Relaxed surfaces of Si4BeS9 (P42/mnm)

Miller indices refer to the conventional cell with roughly a = 5.2 Å, c = 48.0 Å. A slab's termination, or an adsorbate's site, needn't be the most stable one. Unless it was free, the lattice is the bulk crystal's, which may come from another functional.

A (100) slab (8 Be, 72 S and 32 Si atoms), relaxed in r2SCAN with the first 38 atoms held:
112
Lattice="5.1731 0 0 0 48.0389 0 0 0 24.0075" pbc="T T F"
Be 0 12.01 10.71
Si 2.587 14.335 10.71
Si 2.587 17.087 10.71
Si 2.587 19.861 10.71
Si 2.587 22.633 10.71
Si 2.587 25.406 10.71
Si 2.587 28.178 10.71
Si 2.587 30.952 10.71
Si 2.587 33.704 10.71
Be 0 36.029 10.71
S 3.737 15.708 11.861
S 1.442 18.474 11.855
S 3.731 21.247 11.855
S 1.442 24.019 11.855
S 3.731 26.792 11.855
S 1.442 29.564 11.855
S 3.737 32.331 11.861
S 3.909 10.864 12.033
S 1.323 13.155 11.974
S 1.323 34.884 11.974
S 3.909 37.175 12.033
S 1.15 8.311 12.147
S 1.15 39.728 12.147
S 4.028 0 12.152
S 1.145 2.772 12.152
S 4.029 5.545 12.153
S 4.029 42.494 12.153
S 1.145 45.267 12.152
Si 0 1.386 13.297
Si 0 4.159 13.297
Si 0 6.932 13.297
Si 0 9.685 13.297
Be 2.587 12.01 13.297
Be 2.587 36.029 13.297
Si 0 38.354 13.297
Si 0 41.107 13.297
Si 0 43.88 13.297
Si 0 46.653 13.297
S 4.146 0 6.5
S 1.161 2.792 6.518
S 1.161 45.247 6.518
S 4.147 5.592 6.609
S 4.147 42.447 6.609
S 1.064 8.446 6.785
S 1.064 39.593 6.785
S 3.759 10.936 6.973
S 3.759 37.103 6.973
Si 0.068 1.388 7.692
Si 0.075 4.163 7.739
Si 0.075 43.876 7.739
Si 0.068 46.651 7.692
Si 0.037 6.935 7.884
Si 0.037 41.103 7.884
Si 5.041 9.687 8.032
Si 5.041 38.352 8.032
Be 2.799 11.636 8.568
Be 2.799 36.403 8.568
S 1.192 0 8.862
S 4.12 2.756 8.884
S 1.213 5.503 8.947
S 1.213 42.536 8.947
S 4.12 45.283 8.884
S 4.057 8.168 9.183
S 4.057 39.871 9.183
S 1.155 10.808 9.427
S 1.155 37.231 9.427
S 3.871 13.151 9.473
S 1.482 15.695 9.511
S 3.689 18.47 9.525
S 1.48 21.246 9.528
S 3.693 24.019 9.528
S 1.48 26.793 9.528
S 3.689 29.569 9.525
S 1.482 32.344 9.511
S 3.871 34.888 9.473
S 1.106 0 14.479
S 4.067 2.774 14.479
S 1.102 5.549 14.483
S 4.069 8.325 14.497
S 1.284 10.869 14.534
S 1.284 37.17 14.534
S 4.069 39.714 14.497
S 1.102 42.49 14.483
S 4.067 45.265 14.479
S 3.742 13.212 14.581
S 3.742 34.827 14.581
S 1.471 15.852 14.824
S 1.471 32.187 14.824
S 3.799 18.516 15.06
S 1.534 21.264 15.123
S 3.779 24.019 15.146
S 1.534 26.775 15.123
S 3.799 29.523 15.06
Be 0.213 12.384 15.439
Be 0.213 35.655 15.439
Si 2.454 14.332 15.975
Si 2.454 33.707 15.975
Si 2.623 17.084 16.123
Si 2.623 30.955 16.123
Si 2.661 19.857 16.269
Si 2.655 22.632 16.315
Si 2.655 25.407 16.315
Si 2.661 28.182 16.269
S 1.172 13.084 17.035
S 1.172 34.955 17.035
S 3.651 15.573 17.223
S 3.651 32.465 17.223
S 1.56 18.427 17.398
S 1.56 29.612 17.398
S 3.747 21.227 17.489
S 1.56 24.019 17.507
S 3.747 26.812 17.489

A (101) slab (8 Be, 72 S and 32 Si atoms), relaxed in r2SCAN with the first 36 atoms held:
112
Lattice="5.1731 0 0 0 48.3167 0 0 0 23.7031" pbc="T T F"
Si 0 5.785 10.022
Si 2.587 29.943 10.022
S 3.731 20.172 10.121
S 4.028 44.33 10.121
Si 0 8.521 10.317
Si 2.587 32.68 10.317
S 1.442 22.928 10.418
S 1.145 47.086 10.418
Be 2.587 10.833 10.566
Be 0 34.991 10.566
S 4.028 1.526 10.715
S 3.731 25.684 10.715
S 1.145 4.283 11.011
S 1.442 28.441 11.011
S 4.023 7.032 11.313
S 3.737 31.191 11.313
S 1.264 9.559 11.7
S 1.323 33.717 11.7
S 3.85 11.83 12.003
S 3.909 35.989 12.003
S 1.436 14.357 12.39
S 1.15 38.515 12.39
S 3.731 17.106 12.692
S 4.029 41.264 12.692
S 1.442 19.863 12.988
S 1.145 44.021 12.988
Be 0 10.556 13.137
Be 2.587 34.714 13.137
S 3.731 22.619 13.285
S 4.028 46.778 13.285
Si 2.587 12.868 13.386
Si 0 37.026 13.386
S 1.145 1.217 13.582
S 1.442 25.376 13.582
Si 2.587 15.604 13.681
Si 0 39.763 13.681
S 4.014 12.327 6.972
S 3.745 36.485 6.972
S 1.582 14.872 7.134
S 1.005 39.031 7.134
S 3.709 17.705 7.436
S 4.051 41.863 7.436
S 1.504 20.457 7.768
S 1.083 44.616 7.768
S 3.705 23.192 8.102
S 4.054 47.35 8.102
Si 2.75 13.439 8.19
Si 5.01 37.598 8.19
S 1.105 1.78 8.391
S 1.481 25.938 8.391
Be 4.969 11.439 8.474
Si 2.619 16.182 8.46
Be 2.79 35.597 8.474
Si 5.141 40.341 8.46
S 4.071 4.541 8.69
S 3.689 28.699 8.69
Si 2.606 18.938 8.775
Si 5.154 43.096 8.775
S 1.104 7.298 8.978
S 1.482 31.457 8.978
Si 2.598 21.682 9.12
Si 5.161 45.84 9.12
S 3.894 9.836 9.212
S 3.866 33.994 9.212
Si 0.001 0.273 9.419
S 1.439 12.166 9.421
Si 2.585 24.431 9.419
S 1.148 36.325 9.421
S 3.765 14.756 9.545
S 3.995 38.915 9.545
Si 5.171 3.027 9.713
S 1.441 17.432 9.731
Si 2.589 27.185 9.713
S 1.146 41.59 9.731
S 4.028 3.957 13.972
Si 2.584 18.362 13.99
S 3.732 28.116 13.972
Si 0.002 42.52 13.99
S 1.179 6.633 14.158
S 1.408 30.791 14.158
S 4.026 9.223 14.282
Si 2.588 21.116 14.284
S 3.734 33.381 14.282
Si 5.172 45.274 14.284
S 1.307 11.553 14.491
S 1.28 35.711 14.491
Si 2.575 23.865 14.583
Si 0.012 48.024 14.583
S 3.691 14.091 14.725
S 4.069 38.249 14.725
Si 0.019 2.451 14.928
Si 2.567 26.609 14.928
S 1.484 16.848 15.013
S 1.102 41.006 15.013
Si 0.032 5.207 15.243
Be 2.383 9.95 15.229
Si 2.554 29.365 15.243
Be 0.204 34.109 15.229
S 3.692 19.609 15.312
S 4.068 43.767 15.312
Si 0.163 7.95 15.513
Si 2.423 32.108 15.513
S 1.468 22.355 15.601
S 1.119 46.514 15.601
S 4.09 0.932 15.935
S 3.67 25.09 15.935
S 1.122 3.684 16.267
S 1.465 27.842 16.267
S 4.169 6.517 16.569
S 3.591 30.675 16.569
S 1.428 9.062 16.732
S 1.159 33.221 16.732

A (110) slab (12 Be, 108 S and 48 Si atoms), relaxed in r2SCAN with the first 64 atoms held:
168
Lattice="7.3159 0 0 0 48.0389 0 0 0 24.6938" pbc="T T F"
S 3.658 10.864 10.476
Be 1.829 12.01 10.518
Be 5.487 12.01 10.518
Be 1.829 36.029 10.518
Be 5.487 36.029 10.518
S 3.658 37.175 10.476
S 0 10.864 10.559
S 0 37.175 10.559
S 0 0 10.728
S 0 5.545 10.728
S 3.658 15.708 10.72
S 3.658 21.247 10.728
S 3.658 26.792 10.728
S 3.658 32.331 10.72
S 0 42.494 10.728
Si 0 1.386 12.347
S 1.619 2.772 12.347
S 5.697 2.772 12.347
Si 0 4.159 12.347
Si 0 6.932 12.347
S 1.627 8.311 12.347
S 5.689 8.311 12.347
Si 0 9.685 12.347
S 1.87 13.155 12.347
S 5.445 13.155 12.347
Si 3.658 14.335 12.347
Si 3.658 17.087 12.347
S 2.039 18.474 12.347
S 5.277 18.474 12.347
Si 3.658 19.861 12.347
Si 3.658 22.633 12.347
S 2.039 24.019 12.347
S 5.277 24.019 12.347
Si 3.658 25.406 12.347
Si 3.658 28.178 12.347
S 2.039 29.564 12.347
S 5.277 29.564 12.347
Si 3.658 30.952 12.347
Si 3.658 33.704 12.347
S 1.87 34.884 12.347
S 5.445 34.884 12.347
Si 0 38.354 12.347
S 1.627 39.728 12.347
S 5.689 39.728 12.347
Si 0 41.107 12.347
Si 0 43.88 12.347
S 1.619 45.267 12.347
S 5.697 45.267 12.347
Si 0 46.653 12.347
S 0 0 13.966
S 0 5.545 13.965
S 3.658 15.708 13.974
S 3.658 21.247 13.966
S 3.658 26.792 13.966
S 3.658 32.331 13.974
S 0 42.494 13.965
S 0 10.864 14.134
S 0 37.175 14.134
S 3.658 10.864 14.217
Be 1.829 12.01 14.176
Be 5.487 12.01 14.176
Be 1.829 36.029 14.176
Be 5.487 36.029 14.176
S 3.658 37.175 14.217
S 7.27 21.257 6.595
S 7.27 26.782 6.595
S 3.674 0 6.776
S 3.672 5.612 6.882
S 3.751 10.992 6.924
S 0.021 15.564 6.888
S 0.021 32.474 6.888
S 3.751 37.047 6.924
S 3.672 42.427 6.882
Be 3.72 12.548 8.107
Be 3.72 35.491 8.107
S 1.633 18.51 8.191
S 5.703 18.471 8.241
Si 7.309 19.875 8.214
Si 7.292 22.637 8.222
S 1.6 24.019 8.193
S 5.668 24.019 8.238
Si 7.292 25.402 8.222
Si 7.309 28.164 8.214
S 1.633 29.529 8.191
S 5.703 29.568 8.241
Si 3.663 1.389 8.395
S 2.042 2.777 8.376
S 5.281 2.78 8.396
Si 3.66 4.167 8.447
Si 0.029 17.119 8.368
Si 0.029 30.92 8.368
Si 3.66 43.872 8.447
S 2.042 45.262 8.376
S 5.281 45.259 8.396
Si 3.663 46.65 8.395
Si 3.665 6.945 8.549
Si 3.665 41.094 8.549
S 2.053 8.341 8.553
S 5.298 8.314 8.597
Si 3.688 9.718 8.581
Si 3.688 38.321 8.581
S 2.053 39.698 8.553
S 5.298 39.725 8.597
S 1.707 13.058 8.732
Si 0.035 14.398 8.655
Si 0.035 33.641 8.655
S 1.707 34.981 8.732
S 5.513 13.294 8.902
S 5.513 34.745 8.902
S 0.002 21.253 9.839
S 0.002 26.786 9.839
S 3.655 0 10.014
S 3.646 5.496 10.116
S 0.077 15.93 10.13
S 0.077 32.109 10.13
S 3.646 42.543 10.116
S 3.646 5.496 14.578
S 0.077 15.93 14.563
S 0.077 32.109 14.563
S 3.646 42.543 14.578
S 3.655 0 14.68
S 0.002 21.253 14.855
S 0.002 26.786 14.855
S 5.513 13.294 15.792
S 5.513 34.745 15.792
S 1.707 13.058 15.962
Si 0.035 14.398 16.038
Si 0.035 33.641 16.038
S 1.707 34.981 15.962
Si 3.665 6.945 16.145
S 2.053 8.341 16.141
S 5.298 8.314 16.097
Si 3.688 9.718 16.113
Si 3.688 38.321 16.113
S 2.053 39.698 16.141
S 5.298 39.725 16.097
Si 3.665 41.094 16.145
Si 3.66 4.167 16.247
Si 3.66 43.872 16.247
Si 3.663 1.389 16.299
S 2.042 2.777 16.318
S 5.281 2.78 16.298
Si 0.029 17.119 16.326
Si 0.029 30.92 16.326
S 2.042 45.262 16.318
S 5.281 45.259 16.298
Si 3.663 46.65 16.299
S 1.633 18.51 16.503
S 5.703 18.471 16.453
Si 7.309 19.875 16.48
Si 7.292 22.637 16.471
S 1.6 24.019 16.501
S 5.668 24.019 16.456
Si 7.292 25.402 16.471
Si 7.309 28.164 16.48
S 1.633 29.529 16.503
S 5.703 29.568 16.453
Be 3.72 12.548 16.587
Be 3.72 35.491 16.587
S 3.672 5.612 17.812
S 3.751 10.992 17.77
S 0.021 15.564 17.805
S 0.021 32.474 17.805
S 3.751 37.047 17.77
S 3.672 42.427 17.812
S 3.674 0 17.918
S 7.27 21.257 18.099
S 7.27 26.782 18.099
